Relaxed surfaces of Sc3AsBi (Pnma)

Miller indices refer to the conventional cell with roughly a = 10.7 Å, b = 4.0 Å, c = 10.7 Å. A slab's termination, or an adsorbate's site, needn't be the most stable one. Unless it was free, the lattice is the bulk crystal's, which may come from another functional.

A (112) slab (16 As, 16 Bi and 48 Sc atoms, net moment 16.6 μB), relaxed in r2SCAN:
80
Lattice="11.4718 0 0 -2.8737 13.0501 0 0 0 27.5585" pbc="T T F"
Bi -1.464 12.361 7.554
Sc -1.344 9.47 7.888
Sc 0.681 6.518 8.017
Bi 9.269 6.563 8.435
Sc 10.195 0.342 8.511
As 8.261 2.174 8.765
As 1.213 8.948 8.78
Sc 1.821 1.784 9.091
Bi 4.91 6.718 9.109
Sc 10.431 3.816 9.187
Sc 7.144 4.626 9.326
Sc 7.237 8.579 9.349
As 1.665 4.447 9.39
As 6.119 11.093 9.379
Sc 0.728 11.519 9.518
Sc 3.766 9.669 9.569
Sc 4.191 12.981 9.912
Bi 4.418 1.24 10.294
Sc 8.87 11.261 10.376
Sc 2.26 6.908 10.637
Sc -0.808 8.573 10.698
Sc 4.017 4.247 10.891
Bi -0.146 1.191 11.113
Sc 8.698 2.598 11.465
Sc 9.131 5.756 11.808
Sc 0.575 4.069 11.923
As 6.661 4.366 11.949
As -0.238 10.93 11.99
Sc 5.601 6.881 12.17
Bi 8.018 8.611 12.153
Sc 5.882 10.823 12.151
Bi 3.511 9.031 12.444
As 0.242 6.746 12.514
Sc 2.376 11.846 12.46
As 7.629 0.264 12.591
Sc 2.342 0.522 12.574
Sc 5.593 2.042 13.001
Bi 2.94 3.298 13.543
Sc 10.176 0.53 13.754
Sc 2.709 6.308 13.805
Sc 0.813 9.082 13.766
Sc -2.273 10.806 13.792
Bi 9.946 3.54 14.016
Sc 7.292 4.796 14.558
As 1.172 0.092 15.044
Sc -0.929 6.316 14.985
As 5.257 6.574 14.968
Sc 7.636 8.042 15.099
Bi 6.501 10.857 15.114
Sc 4.13 9.065 15.407
Bi 1.994 11.277 15.405
Sc 4.411 13.007 15.389
As 6.225 2.472 15.609
Sc 0.839 2.768 15.635
As -1.222 8.958 15.569
Sc 3.755 1.082 15.751
Sc 4.188 4.24 16.094
Bi 1.56 5.647 16.445
Sc 8.869 2.591 16.668
Sc -0.652 11.315 16.861
Sc 7.752 12.98 16.921
Sc 1.142 8.627 17.183
Bi 8.468 5.598 17.264
Sc 5.821 6.907 17.647
Sc 9.284 8.369 18.04
Sc 6.246 10.219 17.99
Sc 5.741 2.212 18.232
As -0.251 2.391 18.169
As 3.893 8.795 18.179
Sc 2.774 11.309 18.209
Bi 7.976 0.12 18.449
Sc 2.455 3.021 18.372
Sc -0.407 5.054 18.468
As 4.625 4.664 18.793
As 8.799 10.939 18.779
Sc 2.691 6.496 19.047
Bi 3.616 0.274 19.124
Sc 0.733 0.319 19.542
Sc -0.116 10.418 19.67
Bi 0.004 7.527 20.004

A (212) slab (16 As, 16 Bi and 48 Sc atoms, net moment 19.7 μB), relaxed in r2SCAN:
80
Lattice="13.3627 0 0 4.9341 12.5183 0 0 0 26.3934" pbc="T T F"
As 4.936 0.773 7.624
Sc 2.395 0.82 8.302
Bi 7.917 3.693 8.495
Bi 16.835 10.119 8.509
Sc 6.36 9.608 8.62
As 13.015 6.07 8.702
Sc 4.761 3.181 8.804
Sc 15.218 7.585 8.787
Sc 9.578 10.937 8.766
Bi 8.965 8.008 8.928
Sc 10.39 5.371 9.133
Bi 13.112 1.778 9.172
Sc 7.033 0.939 9.313
As 3.84 5.756 9.256
Sc 6.578 6.259 9.339
Sc 14.911 4.159 9.419
Sc 11.896 8.381 9.682
Sc 10.086 1.98 9.939
Sc 14.403 10.874 10.072
As 7.506 11.583 10.325
As 11.704 11.018 10.554
Sc 4.798 11.648 10.789
Sc 4.244 8.127 10.913
Sc 2.255 1.607 11.448
Bi 5.292 2.088 11.512
Sc 12.715 5.931 11.451
Sc 7.287 9.155 11.51
As 10.546 4.236 11.555
Bi 14.577 8.298 11.56
Sc 7.858 3.68 11.658
Sc 4.048 4.788 11.872
Bi 10.744 0.076 12.131
Sc 12.573 2.466 12.115
Sc 9.675 6.877 12.097
As 14.739 4.169 12.158
Bi 6.657 6.328 12.236
Sc 9.586 11.736 12.16
Sc 7.75 0.356 12.537
Sc 11.954 9.299 12.758
As 5.097 9.932 12.967
As 9.293 9.351 13.426
Sc 15.798 9.984 13.635
Sc 15.069 6.409 13.857
Bi 2.799 0.436 14.157
As 8.08 2.595 14.235
Sc 4.804 7.547 14.234
Sc 10.246 4.299 14.278
Bi 12.075 6.688 14.263
Sc 18.078 12.405 14.296
Sc 5.408 1.976 14.522
Sc 1.598 3.084 14.735
As 12.273 2.529 14.838
Bi 13.176 10.985 14.834
Sc 10.104 0.833 14.942
Bi 4.164 4.677 14.882
Sc 7.201 5.157 14.945
Sc 7.103 10.128 14.884
Sc 10.147 11.155 15.481
Sc 9.593 7.635 15.604
As 16.049 8.265 15.839
As 6.885 7.7 16.069
Sc 13.35 8.408 16.321
Sc 12.733 4.784 16.455
Sc 15.857 10.902 16.712
Sc 7.908 2.606 16.974
Sc 2.878 0.506 17.054
As 5.616 1.009 17.137
Sc 2.423 5.825 17.08
Bi 9.706 4.986 17.222
Sc 12.429 1.394 17.261
Bi 5.425 11.275 17.465
Sc 4.695 3.583 17.59
Sc 4.812 8.346 17.628
Sc 12.535 11.698 17.606
As 9.804 0.695 17.692
Sc 8.03 9.674 17.774
Bi 1.539 3.072 17.899
Bi 10.918 9.164 17.884
Sc 7.061 5.945 18.091
As 4.521 5.992 18.769

A (201) slab (12 As, 12 Bi and 36 Sc atoms, net moment 12.8 μB), relaxed in r2SCAN:
60
Lattice="4.06 0 0 0 23.7831 0 0 0 28.7599" pbc="T T F"
Bi 1.015 12.975 7.767
As 1.015 9.1 8.041
Sc 3.045 20.583 7.969
Sc 3.045 10.897 8.446
Sc 3.045 7.48 8.624
Sc 3.045 14.844 8.625
As 1.015 22.13 8.619
Sc 1.015 1.082 8.811
Bi 3.045 17.854 8.75
Sc 3.045 3.604 8.988
Bi 1.015 5.607 9.833
Sc 1.015 19.776 10.358
Sc 3.045 22.492 10.428
As 3.045 1.434 10.56
Sc 1.015 16.52 10.622
Sc 1.015 8.755 10.785
Sc 1.015 13.037 10.858
Bi 3.045 10.886 11.444
As 3.045 14.828 11.376
Sc 1.015 3.059 11.601
Sc 3.045 6.279 12.069
Bi 1.015 22.18 12.618
As 1.015 18.224 12.754
Sc 3.045 0.587 13.18
Sc 3.045 20.027 13.194
As 1.015 7.731 13.343
Sc 3.045 16.554 13.514
Sc 1.015 10.588 13.638
Bi 3.045 3.781 13.709
Sc 3.045 13.205 13.673
Sc 1.015 5.529 15.087
Sc 3.045 8.145 15.122
Bi 1.015 14.952 15.051
Sc 1.015 2.179 15.246
As 3.045 11.003 15.417
Sc 1.015 18.146 15.58
Sc 1.015 22.49 15.565
As 3.045 0.51 16.006
Bi 3.045 20.336 16.142
Sc 1.015 12.454 16.691
Sc 3.045 15.675 17.158
Bi 1.015 7.847 17.316
As 1.015 3.906 17.384
Sc 3.045 5.696 17.902
Sc 3.045 9.978 17.975
Sc 3.045 2.214 18.138
As 1.015 17.3 18.2
Sc 1.015 20.024 18.332
Sc 3.045 22.74 18.402
Bi 3.045 13.127 18.926
Sc 1.015 15.13 19.772
Sc 3.045 17.651 19.949
Bi 1.015 0.879 20.01
Sc 1.015 3.89 20.135
Sc 1.015 11.253 20.136
As 3.045 20.386 20.141
Sc 1.015 7.836 20.314
As 3.045 9.633 20.719
Sc 1.015 21.933 20.791
Bi 3.045 5.758 20.993

A (001) slab (4 As, 4 Bi and 12 Sc atoms, net moment 2.7 μB), relaxed in r2SCAN:
20
Lattice="4.06 0 0 0 10.7293 0 0 0 25.6606" pbc="T T F"
Bi 3.045 3.406 7.489
Sc 1.015 1.403 8.248
Sc 1.015 4.838 9.144
As 3.045 10.601 9.346
Sc 3.045 7.854 9.816
Sc 3.045 2.448 10.549
As 3.045 5.227 11.002
Sc 1.015 10.189 11.144
Sc 1.015 6.661 12.108
Bi 1.015 1.991 12.78
Bi 3.045 8.739 12.881
Sc 3.045 4.068 13.552
Sc 3.045 0.54 14.517
As 1.015 5.502 14.658
Sc 1.015 8.282 15.112
Sc 1.015 2.875 15.845
As 1.015 0.128 16.315
Sc 3.045 5.891 16.517
Sc 3.045 9.326 17.412
Bi 1.015 7.323 18.171

A (301) slab (16 As, 16 Bi and 48 Sc atoms, net moment 18.9 μB), relaxed in r2SCAN:
80
Lattice="4.06 0 0 0 33.5974 0 0 0 28.4366" pbc="T T F"
Sc 3.045 31.965 7.977
Sc 3.045 5.355 8.089
Sc 1.015 18.214 8.082
Sc 1.015 2.767 8.251
As 1.015 0.017 8.392
Bi 1.015 7.418 8.641
As 3.045 16.586 8.586
Sc 1.015 14.745 8.665
Bi 1.015 24.222 8.826
Bi 3.045 12.59 9.028
Bi 3.045 29.319 9.062
Sc 1.015 10.389 9.193
Sc 3.045 26.26 9.354
As 1.015 20.35 9.696
Sc 3.045 22.234 9.797
As 3.045 3.367 9.919
Sc 3.045 0.619 10.141
Sc 1.015 31.476 10.414
Sc 3.045 18.737 10.589
Sc 1.015 5.099 10.768
Sc 3.045 8.254 10.78
Sc 1.015 28.241 11.091
Sc 3.045 15.33 11.171
Sc 1.015 12.707 11.422
As 1.015 9.903 11.817
Sc 1.015 24.788 11.837
As 3.045 26.654 12.067
Bi 1.015 17.288 12.315
Bi 1.015 0.577 12.358
Sc 1.015 20.508 12.476
Sc 3.045 2.833 12.636
Bi 3.045 22.731 12.731
Bi 3.045 6.051 12.772
As 1.015 30.247 12.974
As 3.045 13.361 13.166
Sc 3.045 32.103 13.193
Sc 3.045 10.599 13.488
Sc 1.015 7.994 13.861
Sc 3.045 28.69 13.934
Sc 1.015 14.975 14.189
Sc 3.045 18.4 14.247
Sc 1.015 4.685 14.503
Sc 3.045 25.381 14.576
Sc 1.015 22.776 14.949
Sc 1.015 1.272 15.243
As 1.015 20.014 15.271
As 3.045 3.128 15.462
Bi 1.015 10.644 15.706
Bi 1.015 27.324 15.665
Sc 1.015 30.542 15.8
Sc 3.045 12.867 15.961
Bi 3.045 16.087 16.122
Bi 3.045 32.798 16.079
As 1.015 6.721 16.369
Sc 3.045 8.587 16.6
As 3.045 23.472 16.62
Sc 3.045 20.668 17.014
Sc 3.045 5.134 17.345
Sc 1.015 18.045 17.266
Sc 1.015 25.121 17.657
Sc 3.045 28.276 17.668
Sc 1.015 14.638 17.848
Sc 3.045 1.899 18.023
Sc 1.015 32.756 18.295
As 1.015 30.008 18.517
Sc 1.015 11.141 18.64
As 3.045 13.025 18.741
Sc 1.015 7.115 19.082
Sc 3.045 22.986 19.243
Bi 1.015 4.056 19.374
Bi 1.015 20.785 19.409
Bi 3.045 9.153 19.61
Sc 3.045 18.631 19.771
Bi 3.045 25.957 19.796
As 1.015 16.789 19.851
As 3.045 33.358 20.045
Sc 3.045 30.608 20.186
Sc 1.015 28.02 20.348
Sc 3.045 15.161 20.355
Sc 1.015 1.41 20.46

A (013) slab (16 As, 16 Bi and 48 Sc atoms, net moment 17.9 μB), relaxed in r2SCAN:
80
Lattice="10.7293 0 0 0 16.1549 0 0 0 24.1234" pbc="T T F"
Bi 2.001 2.352 7.163
Bi 3.364 10.429 7.163
As 0.023 7.439 7.515
As 5.341 15.516 7.515
Sc 0.56 4.846 7.838
Sc 4.805 12.924 7.838
Sc 6.423 1.755 7.939
Sc 9.671 9.833 7.939
Sc 2.754 7.637 7.997
Sc 2.611 15.715 7.997
Sc 4.05 4.307 8.248
Sc 1.315 12.385 8.248
Bi 8.598 3.821 8.453
As 5.412 6.647 8.539
Sc 8.231 6.926 8.468
Bi 7.496 11.898 8.453
As 10.682 14.724 8.539
Sc 7.863 15.004 8.468
Sc 10.302 1.311 8.635
Sc 5.792 9.389 8.635
As 5.18 2.6 10.167
Sc 0.513 7.894 10.232
As 0.185 10.678 10.167
Sc 4.851 15.971 10.232
Sc 2.419 2.238 10.307
Bi 2.045 5.27 10.283
Sc 2.946 10.315 10.307
Bi 3.319 13.348 10.283
Sc 6.605 4.917 10.5
Sc 9.489 12.995 10.5
Sc 7.785 1.801 10.882
Sc 4.108 7.363 10.871
Sc 8.309 9.878 10.882
Sc 1.257 15.44 10.871
Sc 10.131 4.249 11.246
Sc 5.963 12.327 11.246
As 10.578 1.572 11.342
As 5.516 9.649 11.342
Bi 8.688 6.882 11.374
Bi 7.406 14.959 11.374
Bi 3.324 0.346 12.749
Bi 2.041 8.423 12.749
As 5.213 5.656 12.781
As 0.151 13.733 12.781
Sc 4.767 2.978 12.878
Sc 0.598 11.056 12.878
Sc 2.421 5.427 13.242
Sc 2.944 13.504 13.242
Sc 6.622 7.942 13.252
Sc 9.472 16.02 13.252
Sc 1.24 2.31 13.623
Sc 4.125 10.388 13.623
Bi 7.41 1.957 13.84
Sc 7.784 4.99 13.817
Bi 8.684 10.035 13.84
Sc 8.31 13.067 13.817
Sc 10.216 7.411 13.891
Sc 5.878 15.489 13.891
As 10.544 4.627 13.956
As 5.55 12.705 13.956
Sc 4.937 5.916 15.489
Sc 0.428 13.994 15.489
As 0.047 0.581 15.584
As 5.318 8.658 15.584
Sc 2.866 0.301 15.655
Bi 3.233 3.407 15.67
Sc 2.498 8.379 15.655
Bi 2.131 11.484 15.67
Sc 9.415 2.92 15.876
Sc 6.679 10.998 15.876
Sc 7.976 7.668 16.126
Sc 8.118 15.745 16.126
Sc 1.058 5.472 16.184
Sc 4.307 13.55 16.184
Sc 5.924 2.381 16.285
Sc 10.17 10.459 16.285
As 10.706 7.866 16.608
As 5.388 15.944 16.608
Bi 7.366 4.876 16.961
Bi 8.728 12.953 16.961

A (302) slab (16 As, 16 Bi and 48 Sc atoms, net moment 18.7 μB), relaxed in r2SCAN:
80
Lattice="4.06 0 0 0 38.3945 0 0 0 28.8109" pbc="T T F"
Sc 3.045 33.953 7.965
Bi 3.045 31.186 8.518
As 1.015 35.37 8.832
Sc 1.015 38.064 9.347
As 1.015 7.752 9.444
Bi 1.015 11.683 9.643
Sc 1.015 21.677 9.594
Sc 3.045 2.151 9.801
Sc 3.045 6.069 9.853
Sc 3.045 9.512 10.02
Bi 3.045 23.806 10
Sc 1.015 29.521 9.987
Sc 1.015 25.971 10.207
Sc 1.015 32.829 10.279
Sc 3.045 19.283 10.643
As 3.045 27.736 10.569
Sc 3.045 35.532 10.671
Bi 1.015 4.059 10.845
Sc 3.045 13.439 10.752
As 3.045 38.21 11.123
Bi 3.045 16.459 11.367
As 1.015 20.491 11.961
Sc 1.015 7.065 12.13
Sc 1.015 1.325 12.334
Sc 1.015 23.265 12.352
As 1.015 30.937 12.366
Sc 1.015 11.352 12.705
Sc 3.045 25.829 12.788
Bi 1.015 34.92 12.793
Sc 3.045 29.184 12.918
Bi 3.045 9.141 12.978
Sc 1.015 14.828 12.963
Sc 3.045 4.458 13.146
Sc 3.045 32.682 13.07
Sc 1.015 18.027 13.25
As 3.045 13.045 13.475
Sc 3.045 37.056 13.622
Sc 3.045 20.669 13.744
As 3.045 23.44 14.224
Bi 1.015 27.439 14.304
Bi 3.045 1.766 14.507
As 1.015 5.765 14.587
Sc 1.015 8.536 15.067
Sc 1.015 30.544 15.188
As 1.015 16.16 15.336
Sc 3.045 11.178 15.561
Sc 1.015 24.747 15.665
Sc 1.015 34.918 15.741
Sc 3.045 14.377 15.848
Bi 1.015 20.064 15.833
Sc 1.015 0.021 15.893
Sc 1.015 3.376 16.023
Bi 3.045 32.679 16.018
Sc 3.045 17.853 16.106
As 3.045 36.663 16.445
Sc 3.045 5.94 16.459
Sc 3.045 27.88 16.477
Sc 3.045 22.14 16.681
As 3.045 8.714 16.85
Bi 1.015 12.746 17.444
As 1.015 29.39 17.688
Bi 3.045 25.146 17.966
Sc 1.015 15.766 18.059
Sc 1.015 32.068 18.14
As 1.015 1.469 18.242
Sc 1.015 9.922 18.168
Sc 3.045 34.77 18.532
Sc 3.045 3.234 18.604
Bi 1.015 5.399 18.811
Sc 1.015 19.693 18.791
Sc 3.045 38.078 18.824
Sc 1.015 23.137 18.957
Sc 1.015 27.054 19.01
Sc 3.045 7.528 19.217
Bi 3.045 17.522 19.168
As 3.045 21.453 19.367
Sc 3.045 29.536 19.464
As 3.045 32.23 19.979
Bi 1.015 36.414 20.293
Sc 1.015 33.647 20.846

A (102) slab (12 As, 12 Bi and 36 Sc atoms, net moment 6.1 μB), relaxed in r2SCAN:
60
Lattice="4.06 0 0 0 23.9396 0 0 0 32.2772" pbc="T T F"
Bi 3.045 19.577 7.528
Sc 1.015 21.466 8.589
Sc 1.015 18.173 9.151
Bi 3.045 2.974 9.841
As 3.045 22.856 9.833
Sc 1.015 0.775 10.212
Sc 3.045 5.836 10.372
Sc 1.015 8.49 10.569
As 3.045 17.314 10.802
Sc 3.045 20.111 10.76
Bi 3.045 10.229 11.942
Sc 1.015 3.462 12.099
As 1.015 6.271 12.088
Sc 3.045 15.072 12.377
Sc 1.015 17.749 12.613
Sc 3.045 22.946 12.601
Bi 1.015 20.749 12.916
As 1.015 0.793 12.992
Sc 1.015 12.249 12.951
Sc 1.015 8.581 13.654
Sc 3.045 5.62 13.763
Sc 3.045 1.978 14.452
As 3.045 13.292 14.535
Bi 3.045 17.252 14.805
Sc 1.015 15.054 14.956
Sc 3.045 20.207 15.09
Sc 3.045 10.644 15.242
Sc 1.015 22.953 15.226
Bi 1.015 4.053 15.294
As 3.045 7.832 15.376
As 1.015 20.604 16.901
Bi 3.045 0.444 16.983
Sc 1.015 17.792 17.035
Sc 3.045 5.483 17.051
Sc 1.015 8.23 17.188
Sc 3.045 13.383 17.321
Bi 1.015 11.184 17.472
As 1.015 15.144 17.743
Sc 1.015 2.519 17.825
Sc 1.015 22.816 18.515
Sc 3.045 19.855 18.623
As 3.045 3.703 19.285
Sc 3.045 16.187 19.326
Bi 3.045 7.687 19.361
Sc 1.015 5.49 19.676
Sc 3.045 10.688 19.664
Sc 1.015 13.365 19.9
Sc 3.045 1.035 20.178
As 3.045 22.165 20.19
Bi 1.015 18.208 20.335
Sc 1.015 8.325 21.517
As 1.015 11.122 21.475
Sc 3.045 19.947 21.708
Sc 1.015 22.6 21.905
Sc 3.045 3.721 22.065
Bi 1.015 1.522 22.436
As 1.015 5.581 22.445
Sc 3.045 10.263 23.126
Sc 3.045 6.97 23.688
Bi 1.015 8.859 24.75

A (401) slab (16 As, 16 Bi and 48 Sc atoms, net moment 21.6 μB), relaxed in r2SCAN with the first 32 atoms held:
80
Lattice="4.06 0 0 0 43.7857 0 0 0 27.0548" pbc="T T F"
Sc 1.015 39.493 11.597
Sc 3.045 29.902 11.803
As 3.045 14.584 12.273
Bi 1.015 1.765 12.371
Bi 3.045 7.239 12.366
Sc 3.045 4.018 12.47
Sc 1.015 36.128 12.611
Sc 3.045 26.629 12.651
As 3.045 38.004 12.659
Sc 3.045 11.831 12.769
Sc 3.045 19.641 12.879
Sc 1.015 16.257 13.122
Sc 1.015 24.068 13.232
As 1.015 41.68 13.342
Sc 1.015 9.269 13.35
Sc 3.045 43.556 13.39
Sc 1.015 31.88 13.532
Bi 1.015 28.659 13.635
Bi 3.045 34.133 13.63
As 1.015 21.314 13.728
Sc 1.015 5.996 14.198
Sc 3.045 40.191 14.404
As 3.045 24.874 14.874
Bi 1.015 12.054 14.972
Bi 3.045 17.529 14.966
Sc 3.045 14.307 15.07
Sc 1.015 2.632 15.211
As 3.045 4.507 15.26
Sc 3.045 36.919 15.252
Sc 3.045 22.12 15.37
Sc 3.045 29.93 15.48
Sc 1.015 26.546 15.722
Sc 3.045 6.197 7.76
Sc 1.015 3.583 8.097
Sc 3.045 42.96 8.193
Bi 1.015 8.216 8.322
As 1.015 0.856 8.468
Sc 1.015 29.235 9.32
Bi 3.045 40.411 9.487
As 3.045 4.323 9.704
Bi 1.015 35.305 9.659
As 3.045 27.648 9.948
Sc 3.045 37.384 9.999
Sc 3.045 1.598 10.158
Sc 3.045 9.343 10.24
Sc 1.015 25.825 10.222
Sc 3.045 16.446 10.351
Sc 1.015 6.062 10.515
Sc 1.015 13.795 10.685
Sc 1.015 42.664 10.665
Bi 3.045 23.732 10.82
As 1.015 31.473 10.777
Sc 3.045 33.372 10.758
Bi 1.015 18.513 10.86
As 1.015 11.056 11.123
Sc 1.015 21.56 11.088
Sc 1.015 34.288 15.84
As 1.015 8.169 15.902
Sc 1.015 19.553 15.897
Sc 3.045 10.09 16.021
Sc 1.015 42.331 15.994
Bi 3.045 0.645 16.306
As 1.015 31.602 16.308
Bi 1.015 39.258 16.485
Sc 1.015 16.234 16.8
Sc 3.045 6.711 16.93
Sc 3.045 24.617 17.512
As 3.045 35.038 17.526
Bi 3.045 27.656 17.74
Sc 1.015 12.79 17.845
As 3.045 14.688 17.829
Bi 1.015 22.445 17.777
Sc 1.015 36.721 17.768
Sc 3.045 32.314 17.929
Sc 1.015 29.722 18.232
Sc 3.045 20.346 18.348
Sc 1.015 8.856 18.502
As 1.015 18.526 18.614
Bi 3.045 10.89 18.995
Sc 3.045 16.946 19.265

A (100) slab (4 As, 4 Bi and 12 Sc atoms, net moment 5.7 μB), relaxed in r2SCAN:
20
Lattice="4.06 0 0 0 10.6127 0 0 0 25.1963" pbc="T T F"
Sc 3.045 8.464 7.753
Bi 1.015 10.557 7.784
Sc 1.015 5.998 8.726
Sc 3.045 1.533 9.334
As 1.015 3.426 9.751
As 3.045 7.14 10.102
Sc 1.015 9.038 10.461
Sc 3.045 4.574 11.16
Bi 3.045 0.07 11.938
Sc 1.015 2.264 12.323
Sc 3.045 7.571 12.873
Bi 1.015 5.377 13.258
Sc 1.015 9.88 14.036
Sc 3.045 3.732 14.735
As 1.015 1.834 15.094
As 3.045 8.733 15.445
Sc 1.015 6.84 15.863
Sc 3.045 0.691 16.47
Sc 1.015 3.158 17.443
Bi 3.045 5.25 17.412

A (101) slab (8 As, 8 Bi and 24 Sc atoms, net moment 9.8 μB), relaxed in r2SCAN:
40
Lattice="4.06 0 0 0 15.0913 0 0 0 29.7682" pbc="T T F"
Sc 1.015 11.594 7.693
Sc 3.045 9.037 8.313
Bi 3.045 13.647 8.442
Bi 3.045 6.158 8.639
Sc 1.015 0.652 9.07
Sc 1.015 4.18 9.655
As 3.045 2.303 9.833
As 1.015 9.976 9.82
Sc 1.015 12.647 10.635
Sc 1.015 7.302 10.658
Sc 3.045 9.867 11.616
Sc 3.045 15.084 11.557
As 1.015 5.038 12.301
Sc 3.045 3.22 12.453
As 3.045 12.451 12.499
Sc 3.045 6.599 13.347
Bi 1.015 1.222 13.432
Bi 1.015 8.834 13.543
Sc 1.015 13.41 14.114
Sc 3.045 10.735 14.798
Sc 1.015 4.027 14.97
Sc 3.045 1.351 15.654
Bi 3.045 5.927 16.225
Bi 3.045 13.539 16.336
Sc 1.015 8.162 16.421
As 1.015 2.311 17.27
Sc 1.015 11.542 17.315
As 3.045 9.723 17.468
Sc 1.015 4.895 18.152
Sc 1.015 14.768 18.211
Sc 3.045 2.114 19.133
Sc 3.045 7.459 19.11
As 3.045 4.786 19.948
As 1.015 12.458 19.935
Sc 3.045 10.581 20.113
Sc 3.045 14.109 20.698
Bi 1.015 8.604 21.129
Bi 1.015 1.114 21.326
Sc 1.015 5.724 21.455
Sc 3.045 3.168 22.075

A (210) slab (16 As, 16 Bi and 48 Sc atoms, net moment 22.1 μB), relaxed in r2SCAN:
80
Lattice="10.6127 0 0 0 13.4556 0 0 0 26.8731" pbc="T T F"
Bi 0.007 3.813 7.917
Sc 1.587 6.298 7.905
Bi 5.299 10.541 7.917
Sc 3.719 13.026 7.905
As 8.852 0.041 8.007
As 7.067 6.769 8.007
Sc 2.972 2.92 8.129
Sc 2.334 9.647 8.129
Sc 0.639 0.934 8.555
Sc 4.667 7.662 8.555
Bi 5.544 1.632 8.707
Sc 6.044 4.524 8.741
Bi 10.375 8.36 8.707
Sc 9.875 11.251 8.741
As 3.532 5.307 9.369
As 1.774 12.035 9.369
Sc 8.435 2.241 9.521
Sc 7.484 8.969 9.521
Sc 9.027 5.814 9.589
Sc 6.893 12.542 9.589
Sc 1.562 3.876 10.708
Sc 3.745 10.604 10.708
Sc 3.048 0.727 10.828
Sc 2.259 7.455 10.828
As 7.208 4.349 11.121
As 8.711 11.077 11.121
Bi 10.573 1.415 11.437
Bi 5.346 8.143 11.437
Sc 5.99 2.026 11.819
Sc 4.648 5.249 11.827
Sc 9.929 8.754 11.819
Sc 0.658 11.976 11.827
Bi 0.027 5.892 12.185
Bi 5.279 12.62 12.185
As 3.446 2.93 12.566
As 1.86 9.658 12.566
Sc 7.581 6.572 12.781
Sc 8.338 13.3 12.781
Sc 9.01 3.435 12.942
Sc 6.909 10.163 12.942
Sc 1.603 1.426 13.931
Sc 3.704 8.154 13.931
Sc 2.275 5.016 14.092
Sc 3.032 11.744 14.092
As 7.166 1.93 14.307
As 8.753 8.658 14.307
Bi 5.334 5.697 14.688
Bi 10.585 12.424 14.688
Sc 9.954 6.34 15.046
Sc 5.965 13.068 15.046
Sc 4.623 2.834 15.054
Sc 0.683 9.562 15.054
Bi 0.04 3.445 15.436
Bi 5.267 10.173 15.436
As 3.405 0.512 15.752
As 1.901 7.24 15.752
Sc 7.565 4.134 16.045
Sc 8.354 10.862 16.045
Sc 9.051 0.985 16.165
Sc 6.868 7.713 16.165
Sc 3.72 5.774 17.284
Sc 1.586 12.502 17.284
Sc 2.178 2.62 17.352
Sc 3.129 9.348 17.352
As 8.839 6.281 17.504
As 7.08 13.009 17.504
Sc 4.569 0.337 18.132
Sc 0.737 7.065 18.132
Bi 5.068 3.228 18.166
Bi 0.238 9.956 18.166
Sc 9.973 3.927 18.318
Sc 5.946 10.655 18.318
Sc 7.64 1.941 18.744
Sc 8.279 8.669 18.744
As 1.761 4.819 18.866
As 3.545 11.547 18.866
Bi 10.606 1.048 18.956
Sc 6.894 5.291 18.968
Bi 5.313 7.776 18.956
Sc 9.025 12.018 18.968
